Relaxed crystal structures

Si3TeO8 (C2), relaxed in r2SCAN:
{"group": "C2", "cell": {"a": 7.639, "b": 6.223, "c": 7.766, "beta": 83.84}, "sites": [["Te", "2a", 0, 0.217, 0], ["Si", "2b", 0, 0.7035, 0.5], ["Si", "4c", 0.7295, 0.523, 0.2754], ["O", "4c", 0.1401, 0.2395, 0.211], ["O", "4c", 0.8448, 0.4264, 0.1019], ["O", "4c", 0.8466, 0.5577, 0.4334], ["O", "4c", 0.0791, 0.848, 0.3374]]}

MgTeS3O12 (R3), relaxed in r2SCAN:
{"group": "R3", "cell": {"a": 8.426, "c": 12.667}, "sites": [["Mg", "3a", 0, 0, 0.8215], ["Te", "3a", 0, 0, 0.1737], ["S", "9b", 0.3094, 0.053, 0.0046], ["O", "9b", 0.2258, 0.0991, 0.9188], ["O", "9b", 0.148, 0.9327, 0.0885], ["O", "9b", 0.4385, 0.2152, 0.0621], ["O", "9b", 0.3728, 0.9279, 0.9775]]}

Si5TeO12 (C2), relaxed in r2SCAN:
{"group": "I2", "cell": {"a": 9.385, "b": 4.831, "c": 11.108, "beta": 89.46}, "sites": [["Te", "2a", 0, 0.89, 0], ["Si", "2b", 0.5, 0.013, 0], ["Si", "4c", 0.7515, 0.2166, 0.1668], ["Si", "4c", 0.2745, 0.8369, 0.1762], ["O", "4c", 0.7266, 0.0347, 0.2891], ["O", "4c", 0.2872, 1.0305, 0.2953], ["O", "4c", 0.9064, 0.1302, 0.1127], ["O", "4c", 0.4234, 0.8196, 0.101], ["O", "4c", 0.6188, 0.1945, 0.0734], ["O", "4c", 0.1627, 0.9989, 0.0953]]}

Si5TeO12 (C2), relaxed in r2SCAN:
{"group": "C2", "cell": {"a": 7.449, "b": 6.65, "c": 11.687, "beta": 104.43}, "sites": [["Te", "2a", 0, 0, 0], ["Si", "2b", 0, 0.7584, 0.5], ["Si", "4c", 0.8438, 0.3129, 0.1876], ["Si", "4c", 0.1951, 0.5104, 0.3437], ["O", "4c", 0.2332, 0.0158, 0.1376], ["O", "4c", 0.8849, 0.1955, 0.0732], ["O", "4c", 0.0319, 0.3541, 0.2871], ["O", "4c", 0.2127, 0.6679, 0.2427], ["O", "4c", 0.3892, 0.3937, 0.3905], ["O", "4c", 0.1478, 0.6217, 0.4554]]}

Ca3(SO4)2(TeO3) (P1), relaxed in r2SCAN:
{"group": "P1", "cell": {"a": 6.873, "b": 7.044, "c": 6.518, "alpha": 87.67, "beta": 89.16, "gamma": 118.39}, "sites": [["Ca", "1a", 0.52, 0, 0.02], ["Ca", "1a", -0.0822, 0.3926, 0.6135], ["Ca", "1a", 0.4817, 0.4751, 0.2901], ["Te", "1a", 0.3994, -0.0912, 0.5044], ["S", "1a", -0.0012, 0.5037, 0.1322], ["S", "1a", 0.4666, 0.4646, 0.7953], ["O", "1a", 0.6315, 0.0604, 0.6757], ["O", "1a", 0.4225, 0.129, 0.3246], ["O", "1a", 0.5465, 0.8222, 0.3213], ["O", "1a", 0.8653, 0.3395, -0.0153], ["O", "1a", 0.1536, 0.7031, 0.0164], ["O", "1a", 0.112, 0.4153, 0.2687], ["O", "1a", 0.8532, 0.5436, 0.2745], ["O", "1a", 0.651, 0.5072, 0.647], ["O", "1a", 0.2831, 0.452, 0.6664], ["O", "1a", 0.535, 0.6411, 0.9378], ["O", "1a", 0.3945, 0.2605, 0.9178]]}

Ca3(SO4)2(TeO3) (P1), relaxed in r2SCAN:
{"group": "P1", "cell": {"a": 5.904, "b": 8.168, "c": 6.132, "alpha": 81.07, "beta": 121.66, "gamma": 83.64}, "sites": [["Ca", "1a", 0, 0, 0], ["Ca", "1a", 0.3999, 0.3149, 0.3886], ["Ca", "1a", 0.6787, 0.6512, 0.1282], ["Te", "1a", 0.9023, 0.6177, 0.758], ["S", "1a", 0.0466, -0.0208, 0.5299], ["S", "1a", 0.3992, 0.2901, 0.8892], ["O", "1a", 0.1878, 0.0681, 0.4256], ["O", "1a", 0.9083, 0.8694, 0.3475], ["O", "1a", 0.2413, 0.8719, 0.8057], ["O", "1a", 0.8464, 0.0989, 0.5385], ["O", "1a", 0.4941, 0.4136, 1.0551], ["O", "1a", 0.31, 0.171, 1.0199], ["O", "1a", 0.62, 0.2016, 0.8719], ["O", "1a", 0.1763, 0.3806, 0.6164], ["O", "1a", 0.5885, 0.5745, 0.4708], ["O", "1a", 0.9645, 0.4679, 1.0575], ["O", "1a", 0.7569, 0.8011, 0.8322]]}

Sr3(SO4)2(TeO3) (P1), relaxed in r2SCAN:
{"group": "P1", "cell": {"a": 7.263, "b": 7.372, "c": 6.724, "alpha": 88.58, "beta": 89.73, "gamma": 118.83}, "sites": [["Sr", "1a", 0.52, 0, 0.02], ["Sr", "1a", 0.9546, 0.4293, 0.6436], ["Sr", "1a", 0.4976, 0.4824, 0.2984], ["Te", "1a", 0.4293, 0.9279, 0.5095], ["S", "1a", 1.0072, 0.5023, 0.1472], ["S", "1a", 0.4933, 0.4891, 0.8039], ["O", "1a", 0.6521, 0.091, 0.6706], ["O", "1a", 0.4243, 0.1233, 0.3352], ["O", "1a", 0.5626, 0.8384, 0.334], ["O", "1a", 0.8748, 0.3274, 1.0183], ["O", "1a", 0.1431, 0.6809, 0.015], ["O", "1a", 0.1311, 0.4419, 0.2822], ["O", "1a", 0.8744, 0.5512, 0.2799], ["O", "1a", 0.6717, 0.5298, 0.6681], ["O", "1a", 0.315, 0.4576, 0.674], ["O", "1a", 0.5488, 0.6662, 0.9342], ["O", "1a", 0.4353, 0.3034, 0.9333]]}

Mg2(SO4)(TeO3) (P1), relaxed in r2SCAN:
{"group": "P1", "cell": {"a": 5.26, "b": 5.212, "c": 6.321, "alpha": 89.77, "beta": 89.91, "gamma": 119.04}, "sites": [["Mg", "1a", 0, 0, 0], ["Mg", "1a", 0.3261, 0.6959, 0.2019], ["Te", "1a", 0.6526, 0.3427, 0.3469], ["S", "1a", 0.3626, 0.6342, 0.7449], ["O", "1a", 0.339, 0.3242, 0.1912], ["O", "1a", 0.6999, 0.0726, 0.1803], ["O", "1a", 0.9449, 0.6837, 0.2246], ["O", "1a", 0.1686, 0.3145, 0.762], ["O", "1a", 0.6616, 0.7145, 0.8076], ["O", "1a", 0.255, 0.7869, 0.8877], ["O", "1a", 0.3607, 0.7262, 0.5243]]}

Mg2(SO4)(TeO3) (P1), relaxed in r2SCAN:
{"group": "P1", "cell": {"a": 5.516, "b": 5.426, "c": 6.203, "alpha": 88.88, "beta": 79.11, "gamma": 120.94}, "sites": [["Mg", "1a", 0, 0, 0], ["Mg", "1a", 0.3599, 0.6818, -0.0927], ["Te", "1a", 0.6132, 0.3152, 0.1757], ["S", "1a", 0.8861, 0.0493, 0.5037], ["O", "1a", 0.3906, 0.3468, 0.9853], ["O", "1a", 0.6238, 0.0004, 1.0606], ["O", "1a", 0.9652, 0.6114, 0.9855], ["O", "1a", -0.0406, 0.3294, 0.3922], ["O", "1a", 0.9637, 0.8956, 0.3344], ["O", "1a", 0.0548, 0.0998, 0.6737], ["O", "1a", 0.5697, 0.8676, 0.6036]]}

Mg3(SO4)2(TeO3) (P1), relaxed in r2SCAN:
{"group": "P1", "cell": {"a": 5.25, "b": 5.224, "c": 11.095, "alpha": 88.31, "beta": 77.82, "gamma": 119.89}, "sites": [["Mg", "1a", 0, 0, 0], ["Mg", "1a", 0.2266, 0.5834, 0.1214], ["Mg", "1a", 0.6267, 0.7386, 0.5568], ["Te", "1a", 0.5255, 0.222, 0.2089], ["S", "1a", 0.4618, 0.7734, 0.8535], ["S", "1a", 0.0379, 0.4589, 0.4449], ["O", "1a", 0.2096, 0.1979, 0.1491], ["O", "1a", 0.6008, -0.0328, 0.1115], ["O", "1a", 0.8499, 0.5786, 0.1099], ["O", "1a", 0.2651, 0.4841, 0.9417], ["O", "1a", 0.778, 0.9002, 0.8599], ["O", "1a", 0.3493, 0.9737, 0.8909], ["O", "1a", 0.4385, 0.7138, 0.7263], ["O", "1a", 0.8114, 0.1369, 0.464], ["O", "1a", 0.3211, 0.4999, 0.469], ["O", "1a", 0.9225, 0.6107, 0.53], ["O", "1a", 0.0986, 0.5865, 0.3146]]}

Zn3(SO4)2(TeO3) (P1), relaxed in r2SCAN:
{"group": "P1", "cell": {"a": 5.138, "b": 5.141, "c": 10.95, "alpha": 87.53, "beta": 78.83, "gamma": 119.2}, "sites": [["Zn", "1a", 0, 0, 0], ["Zn", "1a", 0.239, 0.5932, 0.119], ["Zn", "1a", 0.6521, 0.7315, 0.5631], ["Te", "1a", 0.5342, 0.2256, 0.2165], ["S", "1a", 0.4736, 0.8022, 0.849], ["S", "1a", 0.0461, 0.4473, 0.4567], ["O", "1a", 0.211, 0.2043, 0.1539], ["O", "1a", 0.607, 0.968, 0.1156], ["O", "1a", 0.8568, 0.5841, 0.1133], ["O", "1a", 0.2725, 0.5075, 0.9354], ["O", "1a", 0.797, 0.9178, 0.8519], ["O", "1a", 0.3748, 1.0161, 0.8903], ["O", "1a", 0.4363, 0.7543, 0.72], ["O", "1a", 0.8294, 0.1239, 0.4563], ["O", "1a", 0.3363, 0.4761, 0.4761], ["O", "1a", 0.9183, 0.5626, 0.5594], ["O", "1a", 0.1002, 0.6164, 0.3335]]}

Zn3(SO4)2(TeO3) (P1), relaxed in r2SCAN:
{"group": "P1", "cell": {"a": 5.159, "b": 5.167, "c": 9.896, "alpha": 83.74, "beta": 98.27, "gamma": 121.88}, "sites": [["Zn", "1a", 0, 0, 0.937], ["Zn", "1a", 0.34, 0.6855, 0.0068], ["Zn", "1a", 0.8322, 0.2191, 0.5357], ["Te", "1a", 0.6791, 0.3213, 0.1348], ["S", "1a", 0.4342, 0.5226, 0.3752], ["S", "1a", 0.2232, -0.0888, 0.6896], ["O", "1a", 0.4088, 0.3625, -0.011], ["O", "1a", 0.7293, 0.0836, 0.0107], ["O", "1a", 1.0223, 0.6971, 0.089], ["O", "1a", 0.0967, 0.388, 0.3656], ["O", "1a", 0.5038, 0.2832, 0.4214], ["O", "1a", 0.5979, 0.7849, 0.4603], ["O", "1a", 0.5561, 0.0376, 0.7019], ["O", "1a", 0.1491, 0.1527, 0.662], ["O", "1a", 1.0541, 0.6667, 0.595], ["O", "1a", 0.5273, 0.6205, 0.2307], ["O", "1a", 0.1174, -0.2219, 0.833]]}

Zn3(SO4)2(TeO3) (P1), relaxed in r2SCAN:
{"group": "P1", "cell": {"a": 5.177, "b": 5.21, "c": 11.184, "alpha": 79.62, "beta": 89.87, "gamma": 120.83}, "sites": [["Zn", "1a", 0, 0, 0], ["Zn", "1a", 0.267, 0.5734, 0.1149], ["Zn", "1a", 0.4365, 0.0378, 0.5672], ["Te", "1a", 0.5829, 0.1997, 0.2117], ["S", "1a", 0.4162, 0.829, 0.8536], ["S", "1a", 0.1316, 0.4235, 0.4609], ["O", "1a", 0.2642, 0.1954, 0.1316], ["O", "1a", 0.6323, 0.9469, 0.1246], ["O", "1a", 0.8933, 0.5754, 0.1191], ["O", "1a", 0.219, 0.5233, 0.935], ["O", "1a", 0.7375, 0.9329, 0.8655], ["O", "1a", 0.3421, 0.0457, 0.8883], ["O", "1a", 0.3567, 0.7934, 0.7268], ["O", "1a", 0.3711, 0.7414, 0.4656], ["O", "1a", 0.8339, 0.384, 0.496], ["O", "1a", 0.169, 0.1989, 0.5485], ["O", "1a", 0.1498, 0.3823, 0.3351]]}
